Relaxed structures from a DFT study of interstitial Fe in InAl7N8 (Cm)

They can include metastable forms and reference structures, such as a clean host or a free molecule. Learned potentials proposed many of the starting structures, and made any amorphous part.

A periodic cell (Al28FeIn4N32, charge -1, atomic moments summing to 1.1 μB), relaxed in r2SCAN:
65
Lattice="-5.0701 6.3149 5.4776 5.0701 6.3149 -5.4776 -5.1002 6.3149 -5.4806" pbc="T T T"
Al -0.03 11.053 -8.284
Al -2.474 9.406 -7.705
N -0.637 9.436 -7.585
Al -2.5 12.668 -7.358
Al 2.511 9.468 -7.331
N -0.596 12.631 -7.346
Al -2.634 15.794 -7.312
Fe -3.424 10.771 -6.365
In -0.12 9.493 -5.562
Al -0.051 6.319 -5.45
N 1.893 6.348 -5.495
N 2.02 9.481 -5.501
Al -0.082 12.641 -5.472
N -2.897 12.675 -5.453
N -3.178 15.801 -5.469
N -3.253 9.427 -5.101
N -5.746 14.263 -4.551
N -5.743 17.27 -4.551
N -0.676 7.799 -4.503
Al -2.558 7.865 -4.472
Al 2.472 7.916 -4.547
N -5.831 8.015 -4.474
Al -2.54 14.234 -4.548
N -5.886 10.964 -4.408
Al -2.481 11.098 -4.379
N -0.62 11.175 -4.444
N 1.925 4.8 -2.912
N -3.212 4.718 -2.756
Al -0.051 7.895 -2.754
Al -5.07 14.162 -2.814
N -3.19 14.214 -2.755
Al -0.028 4.786 -2.652
Al -5.131 7.935 -2.748
N -3.241 7.902 -2.688
N 1.866 7.898 -2.725
Al -5.136 11.037 -2.727
Al -0.009 11.072 -2.706
N -3.21 11.07 -2.645
N -0.844 6.387 -2.054
N -0.723 12.637 -1.975
N -0.67 3.107 -1.859
Al -2.677 6.309 -1.854
N -5.82 9.475 -1.948
Al -2.526 9.463 -1.851
N -0.607 9.483 -1.847
Al -7.591 12.624 -1.846
N -5.682 12.639 -1.826
Al -2.609 12.664 -1.83
In -0.005 6.22 -0.121
In 0.014 0.057 -0.024
N -3.213 6.292 -0.018
In -5.063 9.5 0
N -2.955 9.458 -0.024
Al -0.026 9.455 -0.006
N -8.051 12.635 -0.011
Al -0.106 3.207 0.052
Al -2.528 7.833 0.847
Al -2.517 11.084 0.839
Al -2.626 4.736 0.948
Al -7.614 11.055 0.936
N -5.736 7.805 0.981
N -5.743 11.172 1.023
N -3.171 7.81 2.649
Al -5.108 7.882 2.723
N -3.196 4.754 2.784

A periodic cell (Al28FeIn4N32, charge -2), relaxed in r2SCAN:
65
Lattice="-5.0701 6.3149 5.4776 5.0701 6.3149 -5.4776 -5.1002 6.3149 -5.4806" pbc="T T T"
Al -0.02 11.089 -8.302
N -0.594 9.474 -7.605
Al -2.457 9.501 -7.49
Al 2.452 9.443 -7.37
Al -2.517 12.617 -7.299
N -0.607 12.595 -7.258
Al -2.65 15.762 -7.256
Fe -4.237 9.056 -6.27
In -0.155 9.423 -5.549
N -2.547 9.463 -5.53
In -5.066 12.404 -5.472
N -2.954 12.585 -5.456
N 2.124 9.456 -5.441
Al -0.06 12.632 -5.437
N -3.174 15.744 -5.42
Al -2.532 7.859 -4.562
N -5.712 14.248 -4.565
N -5.698 17.359 -4.583
Al -2.471 11.014 -4.532
Al -2.554 14.17 -4.514
N -0.585 7.718 -4.415
Al 2.257 7.777 -4.43
N -0.546 11.15 -4.443
N -6.121 7.872 -4.197
N -6.092 11.08 -4.248
N 1.958 4.795 -2.806
N -3.249 10.988 -2.76
Al -5.111 14.164 -2.807
N -3.213 4.723 -2.739
Al -0.007 4.692 -2.694
Al -5.148 7.889 -2.674
N -3.216 7.878 -2.731
Al -5.163 11.014 -2.676
Al -0.08 11.024 -2.655
N -3.235 14.167 -2.739
Al -0.082 7.833 -2.643
N 1.786 7.857 -2.589
N -0.837 12.541 -1.988
N -0.778 3.146 -1.946
N -0.75 6.252 -1.928
Al -2.547 9.444 -1.854
N -5.818 9.455 -1.879
Al -2.627 6.28 -1.838
N -0.65 9.431 -1.811
Al -7.591 12.612 -1.817
N -5.673 12.629 -1.801
Al -2.672 12.589 -1.847
In 0.066 0.334 -0.082
N -3.219 6.337 -0.019
N -2.938 9.466 -0.01
Al -0.024 9.479 0.023
N -7.946 12.547 0.017
Al -5.167 12.569 0.042
N -3.249 12.582 -0.021
In -5.044 9.43 0.07
Al -0.865 3.16 0.323
Al -2.484 7.857 0.889
Al -2.475 11.089 0.873
Al -2.815 4.82 1.042
N -5.747 7.747 1.048
Al -7.611 11.001 0.959
N -5.736 11.11 1.035
N -3.078 7.824 2.676
Al -5.109 7.824 2.843
N -3.273 4.724 2.875

A periodic cell (Al28FeIn4N32, charge -2, atomic moments summing to 1.7 μB), relaxed in r2SCAN:
65
Lattice="-5.0701 6.3149 5.4776 5.0701 6.3149 -5.4776 -5.1002 6.3149 -5.4806" pbc="T T T"
Al -0.021 11.061 -8.313
N -0.606 9.442 -7.612
Al -2.463 9.44 -7.479
Al 2.513 9.446 -7.379
Al -2.513 12.597 -7.296
N -0.599 12.552 -7.254
Al -2.649 15.758 -7.244
In -0.115 9.446 -5.58
N -2.899 6.289 -5.454
N -2.646 9.447 -5.547
N -2.896 12.603 -5.455
Al -5.114 15.758 -5.46
Al -0.081 6.278 -5.447
N 2.16 9.44 -5.435
Al -0.079 12.609 -5.443
N -3.165 15.76 -5.416
N -5.673 14.172 -4.601
N -5.673 17.342 -4.6
Al -2.487 7.877 -4.549
Al -2.486 11.016 -4.549
Al -2.552 14.175 -4.526
Al 2.22 7.742 -4.41
N -0.551 7.761 -4.433
N -0.551 11.127 -4.43
N -6.159 7.781 -4.114
N -6.149 11.092 -4.122
N 1.978 4.76 -2.819
N -3.232 7.891 -2.751
N -3.23 10.998 -2.752
Al -5.089 14.14 -2.837
N -3.213 4.715 -2.736
Al -0.003 4.77 -2.731
N -3.211 14.175 -2.736
Al -5.149 7.856 -2.619
Al -0.092 7.861 -2.632
N 1.77 7.85 -2.569
Al -5.147 11.027 -2.622
Al -0.089 11.03 -2.631
N -0.718 3.135 -2.134
N -0.806 6.305 -1.983
N -0.802 12.588 -1.981
N -5.806 9.443 -1.857
Al -2.65 6.285 -1.845
Al -2.55 9.445 -1.849
N -0.662 9.446 -1.806
Al -7.583 12.605 -1.818
N -5.67 12.647 -1.782
Al -2.648 12.604 -1.847
Fe 0.646 3.14 -0.804
In 0.066 0.394 -0.075
In 0.067 5.867 -0.079
N -3.233 6.319 -0.02
N -2.925 9.444 -0.007
N -3.237 12.565 -0.024
In -5.031 9.444 0.097
Al -0.918 3.118 0.571
Al -2.445 7.821 0.865
Al -2.445 11.066 0.866
N -5.742 7.739 1.004
Al -7.625 11.03 0.951
N -5.746 11.152 1.001
Al -2.84 4.823 1.066
N -3.09 7.809 2.657
Al -5.07 7.811 2.751
N -3.296 4.723 2.907

A periodic cell (Al28FeIn4N32, charge -1, atomic moments summing to 1.1 μB), relaxed in r2SCAN:
65
Lattice="-5.0701 6.3149 5.4776 5.0701 6.3149 -5.4776 -5.1002 6.3149 -5.4806" pbc="T T T"
Al -0.011 11.072 -8.294
N -0.585 9.463 -7.581
Al -2.436 9.493 -7.47
Al 2.498 9.44 -7.38
Al -2.52 12.606 -7.297
N -0.609 12.57 -7.259
Al -2.649 15.763 -7.256
N -2.934 6.29 -5.458
N -2.618 9.442 -5.526
In -0.112 9.434 -5.543
In -5.086 12.412 -5.475
N -2.976 12.567 -5.459
Al -0.06 12.607 -5.454
N 2.172 9.451 -5.442
N -3.182 15.755 -5.424
N -5.703 17.34 -4.57
Al -2.494 7.867 -4.53
Al -2.477 11.007 -4.531
N -5.722 14.249 -4.548
Al -2.574 14.166 -4.539
N -0.565 7.736 -4.42
Al 2.259 7.758 -4.421
N -0.559 11.139 -4.437
N -6.11 7.823 -4.169
N -6.071 11.086 -4.222
Al -0.008 4.727 -2.752
N 1.952 4.775 -2.795
N -3.232 10.996 -2.751
Al -5.093 14.162 -2.801
N -3.2 4.717 -2.736
N -3.214 7.88 -2.73
Al -5.149 11.029 -2.65
N -3.212 14.169 -2.742
Al -0.075 7.841 -2.637
Al -5.141 7.869 -2.641
N 1.791 7.853 -2.586
Al -0.072 11.02 -2.65
N -0.707 3.117 -2.048
N -0.795 12.568 -1.975
N -0.751 6.255 -1.938
N -5.815 9.454 -1.891
Al -2.626 6.279 -1.836
Al -2.547 9.446 -1.843
N -0.651 9.435 -1.805
Al -7.597 12.619 -1.814
N -5.683 12.644 -1.793
Al -2.65 12.595 -1.846
Fe 0.763 2.874 -0.831
In 0.034 0.295 -0.053
N -3.216 6.334 -0.01
N -2.952 9.461 -0.003
Al -0.029 9.471 0.026
Al -5.148 12.587 0.029
N -3.233 12.575 -0.021
In -5.06 9.441 0.059
Al -0.881 3.132 0.444
Al -2.495 7.862 0.897
Al -7.635 11.026 0.944
Al -2.478 11.071 0.882
Al -2.794 4.827 1.048
N -5.771 7.732 0.981
N -5.76 11.138 0.996
Al -5.118 7.785 2.721
N -3.132 7.843 2.696
N -3.266 4.73 2.875

A periodic cell (Al28FeIn4N32, charge -1, atomic moments summing to 2.5 μB), relaxed in r2SCAN:
65
Lattice="-5.0701 6.3149 5.4776 5.0701 6.3149 -5.4776 -5.1002 6.3149 -5.4806" pbc="T T T"
Al -0.022 11.071 -8.3
N -0.585 9.448 -7.585
Al -2.429 9.459 -7.509
Al 2.427 9.442 -7.378
Al -2.509 12.598 -7.296
N -0.6 12.583 -7.268
Al -2.647 15.761 -7.252
In -5.022 6.6 -5.533
N -2.644 9.445 -5.512
In -0.137 9.444 -5.545
In -5.035 12.312 -5.525
N -2.902 12.603 -5.455
Al -5.113 15.764 -5.461
N 2.103 9.448 -5.438
Al -0.077 12.636 -5.441
N -3.166 15.757 -5.42
N -5.69 14.202 -4.578
N -5.683 17.329 -4.583
Al -2.472 7.849 -4.537
Al -2.466 11.036 -4.535
Al -2.549 14.182 -4.525
N -0.552 7.74 -4.428
Al 2.226 7.729 -4.416
N -0.551 11.149 -4.432
N -6.123 7.843 -4.211
N -6.104 11.044 -4.226
N 1.99 4.765 -2.823
N -3.232 7.888 -2.76
N -3.234 10.998 -2.764
Al -5.094 14.14 -2.819
N -3.215 4.717 -2.738
Al 0.01 4.747 -2.675
Al -5.159 7.875 -2.663
Al -5.157 11.015 -2.665
N -3.217 14.17 -2.742
N 1.791 7.845 -2.583
Al -0.077 7.852 -2.636
Al -0.076 11.031 -2.64
N -0.789 6.293 -1.96
N -0.798 12.58 -1.965
N -0.774 3.12 -1.908
N -5.813 9.447 -1.882
Al -2.545 9.445 -1.861
Al -2.647 6.288 -1.845
N -0.648 9.442 -1.813
Al -7.579 12.611 -1.816
N -5.67 12.624 -1.797
Al -2.652 12.598 -1.846
Fe 0.738 3.085 -0.804
N -3.232 6.336 -0.022
N -2.928 9.449 -0.022
N -7.942 12.584 0.025
Al -5.16 12.563 0.04
N -3.241 12.559 -0.027
In -5.032 9.443 0.067
Al -1.054 3.125 0.386
Al -2.463 7.841 0.864
Al -2.458 11.062 0.857
N -5.741 7.764 1.043
Al -7.611 11.012 0.959
Al -2.832 4.846 1.057
N -5.733 11.114 1.055
N -3.089 7.825 2.663
Al -5.075 7.806 2.792
N -3.273 4.734 2.887

A periodic cell (Al28FeIn4N32, charge +1, atomic moments summing to 2.9 μB), relaxed in r2SCAN:
65
Lattice="-5.0701 6.3149 5.4776 5.0701 6.3149 -5.4776 -5.1002 6.3149 -5.4806" pbc="T T T"
Al 0 11.062 -8.254
Al -2.341 9.446 -7.523
N -0.527 9.444 -7.514
Al 2.415 9.444 -7.387
Al -2.525 12.588 -7.284
N -0.615 12.585 -7.281
Al -2.649 15.759 -7.275
Fe -4.264 9.443 -6.334
N -2.98 6.311 -5.458
In -5.093 6.378 -5.473
N -2.66 9.445 -5.468
In -0.097 9.444 -5.476
In -5.094 12.511 -5.473
N -2.982 12.578 -5.457
Al -0.062 12.63 -5.458
N 2.129 9.443 -5.441
N -3.193 15.759 -5.438
Al -2.46 7.835 -4.498
Al -2.461 11.054 -4.498
Al -2.572 14.178 -4.544
N -5.755 14.263 -4.499
N -5.755 17.257 -4.499
N -0.569 7.717 -4.427
Al 2.305 7.723 -4.43
N -0.571 11.17 -4.426
N -6.001 7.855 -4.328
N -5.997 11.027 -4.332
Al -0.053 4.774 -2.763
Al -5.07 14.142 -2.776
N -3.192 4.727 -2.741
N 1.916 4.715 -2.75
Al -5.143 7.875 -2.694
N -3.216 7.884 -2.742
Al -0.052 7.851 -2.651
Al -5.143 11.011 -2.695
N -3.217 11.004 -2.742
Al -0.052 11.037 -2.651
N -3.192 14.161 -2.741
N 1.829 7.831 -2.62
N -0.734 3.129 -1.869
N -0.752 6.282 -1.936
N -5.827 9.443 -1.944
N -0.752 12.606 -1.936
Al -2.631 6.297 -1.832
Al -2.541 9.445 -1.843
N -0.632 9.444 -1.806
Al -7.596 12.615 -1.807
N -5.686 12.617 -1.806
Al -2.631 12.591 -1.833
N -3.216 6.335 -0.003
In -5.079 9.443 0.002
N -2.974 9.444 -0.011
Al -0.038 9.445 0.037
Al -5.133 12.572 0.018
N -3.217 12.552 -0.005
Al -1.054 3.125 0.294
Al -2.526 7.866 0.901
Al -7.643 11.025 0.933
Al -2.527 11.023 0.9
Al -2.761 4.848 1.046
N -5.771 7.763 0.995
N -5.772 11.125 0.995
Al -5.123 7.8 2.715
N -3.154 7.862 2.73
N -3.24 4.742 2.856

A periodic cell (Al56FeIn8N64, charge +2), relaxed in r2SCAN:
129
Lattice="-10.1702 -6.3149 -0.003 10.1702 -6.3149 0.003 0.0301 -6.3149 10.9582" pbc="T T T"
N -2.974 -9.473 0.004
Al -0.02 -9.472 0.037
N 1.934 -9.473 0.033
N -8.065 -6.326 0.016
Al -5.164 -6.348 0.016
N 2.105 -6.304 0.019
Al 5.006 -6.282 0.019
N 1.922 -3.158 0.031
N -2.943 -3.158 0.056
Al 7.525 -7.704 0.84
Al -2.646 -4.927 0.837
Al 2.549 -11.053 0.962
Al -2.538 -11.012 0.961
N -0.659 -10.946 1.022
N -0.659 -8 1.022
Al -7.621 -7.9 0.963
Al -2.538 -7.934 0.961
Al 2.549 -7.892 0.962
N -5.756 -7.795 1.023
N 4.443 -7.771 1.01
N -5.727 -4.859 1.008
N 4.414 -4.836 1.027
Al 2.549 -4.731 0.966
N -0.71 -4.594 1.037
N -0.71 -1.722 1.037
Fe -1.862 -3.158 1.855
N 7.048 -7.92 2.736
N -3.122 -4.71 2.734
Al 0.03 -14.182 2.794
N -3.173 -11.076 2.762
Al 5.075 -11.062 2.754
Al 0.006 -11.023 2.764
N 1.922 -11.032 2.768
N -8.256 -7.91 2.77
Al -5.09 -7.878 2.759
N -3.173 -7.87 2.763
Al 0.006 -7.922 2.764
N 1.921 -7.913 2.768
Al 5.075 -7.883 2.754
Al 0.03 -4.762 2.794
Al 5.079 -4.752 2.762
N 1.914 -4.721 2.773
N -0.707 -9.473 3.526
N -5.771 -6.306 3.519
N 4.399 -6.325 3.523
N -0.746 -3.157 3.519
Al -2.47 -12.615 3.663
N -0.562 -12.619 3.672
Al 2.505 -12.621 3.663
Al -7.565 -9.473 3.66
N -5.652 -9.472 3.667
Al -2.596 -9.473 3.662
Al 2.599 -9.472 3.662
N 4.544 -9.472 3.676
Al -2.47 -6.33 3.663
N -0.562 -6.325 3.672
Al 2.505 -6.325 3.663
Al 7.462 -9.472 3.88
In 0.02 -15.787 5.507
In -5.073 -12.628 5.486
N -2.959 -12.637 5.482
Al -0.005 -12.624 5.528
N 1.94 -12.633 5.507
In 5.097 -12.632 5.489
N -8.054 -9.472 5.479
Al -5.095 -9.472 5.519
N -3.146 -9.472 5.508
In 0.021 -9.473 5.482
N 2.136 -9.472 5.489
N -2.958 -6.307 5.482
Al -0.005 -6.32 5.528
N 1.94 -6.312 5.507
Al 5.014 -9.472 5.563
N 6.972 -9.472 5.621
Al 2.558 -14.208 6.44
Al -7.613 -11.051 6.437
Al 2.546 -11.055 6.443
Al -2.53 -11.049 6.435
Al -2.53 -7.895 6.435
Al 2.546 -7.889 6.443
Al -2.535 -14.187 6.471
N -0.658 -14.093 6.496
N -0.654 -11.163 6.496
Al 7.635 -11.071 6.474
N 4.418 -10.952 6.508
N -5.737 -10.935 6.494
N -5.737 -8.01 6.494
N 4.418 -7.992 6.508
N -0.653 -7.782 6.496
N -0.658 -4.85 6.496
N -3.181 -14.23 8.248
Al 0.001 -14.193 8.243
N 1.911 -14.192 8.247
Al 5.078 -14.224 8.238
N -8.259 -11.068 8.244
Al 0 -11.071 8.231
N 1.906 -11.068 8.249
Al 10.171 -11.065 8.246
Al -5.093 -11.035 8.235
Al 5.073 -11.033 8.243
Al 0 -7.873 8.231
N 1.906 -7.877 8.25
Al 5.073 -7.912 8.243
N -3.171 -11.033 8.257
N 6.99 -11.029 8.251
N -3.171 -7.912 8.256
N -0.708 -12.625 9.013
N -5.781 -9.472 9.004
N 4.382 -9.473 9.009
N -0.708 -6.319 9.013
Al -2.487 -15.787 9.135
N -0.566 -15.787 9.15
Al 2.495 -15.787 9.133
Al -7.581 -12.632 9.126
N -5.666 -12.631 9.139
Al -2.597 -12.65 9.101
Al 2.59 -12.628 9.129
N 4.504 -12.629 9.142
Al 7.573 -12.61 9.103
Al -2.469 -9.473 9.126
N -0.561 -9.472 9.142
Al 2.499 -9.473 9.126
N -3.181 -12.729 10.933
N 6.989 -12.531 10.936
Al 0.048 -9.473 10.942
In 5.101 -15.788 10.952
In -10.135 -12.623 10.951
In 0.035 -12.638 10.954
In 5.117 -9.473 10.956

A periodic cell (Al56FeIn8N64, atomic moments summing to 2 μB), relaxed in r2SCAN:
129
Lattice="-10.1702 -6.3149 -0.003 10.1702 -6.3149 0.003 0.0301 -6.3149 10.9582" pbc="T T T"
In 0.04 -12.461 0
In 0.027 -6.416 0.02
Al -5.119 -6.292 0.012
N -3.194 -6.265 0.002
Al 5.052 -6.329 0.017
N 6.976 -6.34 0.007
N 1.956 -3.158 0.019
N -2.956 -3.145 0.004
Al -0.009 -3.14 0.033
N -2.894 -9.456 0.051
Al -0.96 -9.433 0.367
Al 2.622 -11.063 0.945
Al -7.615 -7.893 0.94
Al 2.61 -7.895 0.941
Al 7.666 -7.893 0.944
Al -2.513 -4.709 0.944
Al 2.551 -4.74 0.942
N -5.709 -7.777 1.01
N 4.482 -7.757 1.032
N -5.677 -4.866 1.034
N 4.454 -4.846 1.011
N -0.627 -4.638 0.987
N -0.618 -1.629 0.974
Al -2.727 -11.181 1.061
Al -2.738 -7.733 1.065
N -0.907 -11.053 1.22
N -0.91 -7.832 1.222
N 1.889 -11.024 2.732
N -8.25 -7.9 2.746
N 1.887 -7.916 2.732
Al 10.17 -7.892 2.735
Al -0.002 -4.716 2.74
N 1.918 -4.722 2.748
Al -0.026 -11.039 2.821
Al -5.152 -7.866 2.792
Al -0.026 -7.888 2.823
Al 5.11 -7.871 2.758
N 7.025 -7.867 2.768
Al 5.017 -4.757 2.793
Al -5.059 -4.749 2.759
N -3.144 -4.749 2.768
N -3.265 -11.077 2.853
N -3.264 -7.855 2.857
N -5.812 -6.287 3.524
N 4.357 -6.335 3.526
N -0.682 -3.146 3.507
Al 2.478 -12.608 3.636
Al -7.595 -9.468 3.638
N -0.726 -9.463 3.564
Al 2.596 -9.47 3.628
Al 2.477 -6.328 3.635
Al -2.476 -12.635 3.679
N -0.558 -12.642 3.705
N -5.688 -9.468 3.669
Al -2.622 -9.467 3.683
N 4.526 -9.467 3.657
Al 7.604 -9.464 3.654
Al -2.476 -6.297 3.682
N -0.559 -6.286 3.704
N -2.938 -12.635 5.5
Al 0.013 -12.636 5.531
N 1.955 -12.613 5.483
In -10.139 -9.469 5.469
N -8.027 -9.466 5.463
Al -5.074 -9.469 5.507
N -3.127 -9.47 5.527
In 0.037 -9.474 5.504
N 2.144 -9.468 5.465
Al 5.086 -9.467 5.508
N 7.046 -9.468 5.508
In -5.047 -6.297 5.458
N -2.941 -6.305 5.5
Al 0.014 -6.309 5.523
N 1.957 -6.321 5.486
In 5.125 -6.324 5.461
Al -2.499 -14.205 6.438
Al 2.596 -14.187 6.378
Al -7.573 -11.056 6.379
Al -2.492 -11.056 6.436
Al 2.57 -11.043 6.421
Al 7.664 -11.049 6.437
Al -2.493 -7.884 6.435
Al 2.57 -7.893 6.421
N -0.622 -14.097 6.502
N -0.618 -11.171 6.508
N -5.697 -10.943 6.467
N 4.445 -10.93 6.484
N -5.699 -7.993 6.465
N 4.445 -8.005 6.484
N -0.618 -7.773 6.501
N -0.63 -4.85 6.482
N -3.182 -14.21 8.235
Al 0.054 -14.192 8.238
N 1.999 -14.164 8.171
N -8.178 -11.064 8.176
Al -5.003 -11.055 8.194
N 1.943 -11.06 8.236
N -3.107 -11.047 8.235
Al 5.083 -11.04 8.222
N 6.985 -11.047 8.235
Al -5.003 -7.879 8.191
N -3.112 -7.896 8.232
Al 0.022 -7.883 8.25
N 1.942 -7.873 8.234
Al 5.085 -7.896 8.221
Al 0.032 -4.802 8.21
Al 0.024 -11.076 8.255
N -5.591 -9.465 8.924
N -0.7 -15.807 9.016
Al 2.751 -15.755 8.963
N -0.666 -12.646 9.018
N 4.418 -9.467 9.001
N -0.683 -6.331 9.006
Al -2.561 -15.788 9.059
Al -7.542 -12.617 9.11
N -5.627 -12.618 9.123
Al -2.554 -12.632 9.131
Al 2.626 -12.628 9.113
N 4.541 -12.631 9.128
Al 7.609 -12.628 9.133
Al -2.461 -9.469 9.135
N -0.537 -9.477 9.143
Al 2.513 -9.466 9.126
Fe 0.806 -15.964 10.094
N 2.445 -15.796 10.929
In -5.054 -15.784 10.953
In 5.101 -15.784 10.956
N -7.977 -12.637 10.951
N 2.173 -12.636 10.954

A periodic cell (Al56FeIn8N64, charge -1, atomic moments summing to 1.2 μB), relaxed in r2SCAN:
129
Lattice="-10.1702 -6.3149 -0.003 10.1702 -6.3149 0.003 0.0301 -6.3149 10.9582" pbc="T T T"
In 5.045 -9.469 0.002
In 0.016 -6.46 0.027
N -7.991 -6.332 0.002
Al -5.135 -6.296 0.024
N -3.203 -6.275 0.011
N 2.136 -6.319 0.009
Al 5.041 -6.328 0.025
N 6.957 -6.333 0.008
N 1.947 -3.158 0.026
N -2.965 -3.141 0.013
Al -0.02 -3.125 0.039
N -2.871 -9.464 0.057
Al -0.832 -9.472 0.483
Al 2.59 -11.042 0.94
Al -7.625 -7.892 0.945
Al 2.597 -7.908 0.944
Al 7.678 -7.875 0.937
Al -2.517 -4.715 0.945
Al 2.539 -4.737 0.947
N -5.714 -7.79 1.018
N 4.475 -7.751 1.043
N -5.69 -4.868 1.044
N 4.444 -4.841 1.017
N -0.629 -4.644 0.981
N -0.605 -1.587 0.952
Al -2.756 -11.167 1.073
Al -2.734 -7.761 1.063
N -0.978 -11.098 1.337
N -0.928 -7.821 1.277
N 1.884 -7.915 2.748
Al 10.163 -7.876 2.721
Al -0.011 -4.716 2.738
N 1.887 -11.023 2.754
N -8.255 -7.899 2.754
Al -5.158 -7.87 2.798
Al 5.11 -7.867 2.761
N 7.027 -7.859 2.768
Al 4.998 -4.752 2.803
Al -5.064 -4.75 2.761
N -3.147 -4.75 2.774
N 1.911 -4.721 2.758
N -3.297 -11.072 2.878
Al -0.025 -11.047 2.864
N -3.274 -7.863 2.864
Al -0.027 -7.885 2.852
N -5.816 -6.287 3.53
N 4.349 -6.337 3.535
N -0.685 -3.139 3.497
Al 2.475 -12.61 3.643
N -0.727 -9.461 3.597
Al 2.597 -9.469 3.635
Al 2.472 -6.328 3.645
Al -2.478 -12.625 3.683
N -0.559 -12.65 3.732
Al -7.61 -9.464 3.65
N -5.707 -9.466 3.683
Al -2.628 -9.47 3.695
N 4.528 -9.465 3.665
Al 7.602 -9.46 3.652
Al -2.481 -6.304 3.682
N -0.562 -6.28 3.717
N -2.945 -12.634 5.508
Al 0.014 -12.633 5.538
N 1.957 -12.613 5.497
N -8.041 -9.467 5.477
Al -5.085 -9.468 5.517
N -3.137 -9.471 5.541
In 0.043 -9.477 5.528
N 2.149 -9.468 5.477
Al 5.088 -9.467 5.515
N 7.046 -9.468 5.511
In -5.053 -6.3 5.465
N -2.949 -6.309 5.504
Al 0.011 -6.315 5.528
N 1.954 -6.323 5.498
In 5.12 -6.324 5.469
In 0.015 -3.154 5.473
Al -2.499 -14.205 6.447
Al 2.584 -14.192 6.398
Al -7.587 -11.053 6.4
Al -2.499 -11.058 6.447
Al 7.664 -11.052 6.446
Al 2.57 -11.043 6.434
Al -2.498 -7.884 6.444
Al 2.57 -7.893 6.435
N -0.626 -14.085 6.486
N -0.624 -11.174 6.52
N -5.709 -10.945 6.472
N 4.445 -10.93 6.493
N -5.712 -7.992 6.473
N 4.446 -8.008 6.494
N -0.623 -7.778 6.508
N -0.635 -4.862 6.464
N -3.181 -14.218 8.244
Al 0.041 -14.202 8.223
N 1.984 -14.167 8.193
N -8.189 -11.066 8.195
Al -5.014 -11.058 8.2
N -3.117 -11.051 8.244
N 1.934 -11.061 8.245
Al 5.083 -11.038 8.232
N 6.98 -11.046 8.242
Al -5.017 -7.882 8.199
N -3.129 -7.899 8.236
N 1.933 -7.877 8.243
Al 5.09 -7.901 8.232
Al 0.012 -4.806 8.204
Al 0.013 -11.08 8.27
Al 0.01 -7.886 8.262
N -0.673 -15.803 8.889
N -5.598 -9.469 8.919
Al 2.732 -15.752 9.004
N -0.674 -12.652 9.021
N 4.409 -9.469 9.009
N -0.712 -6.349 8.988
Al -2.509 -15.794 9.076
Al -7.55 -12.618 9.126
N -5.631 -12.623 9.126
Al -2.561 -12.64 9.14
Al 2.613 -12.63 9.127
N 4.529 -12.631 9.134
Al 7.598 -12.63 9.137
Al -2.475 -9.47 9.144
N -0.549 -9.482 9.147
Al 2.507 -9.467 9.138
Fe 0.782 -16.036 10.107
In 0.076 -18.638 10.928
N 2.483 -15.782 10.912
In -5.033 -15.785 10.953
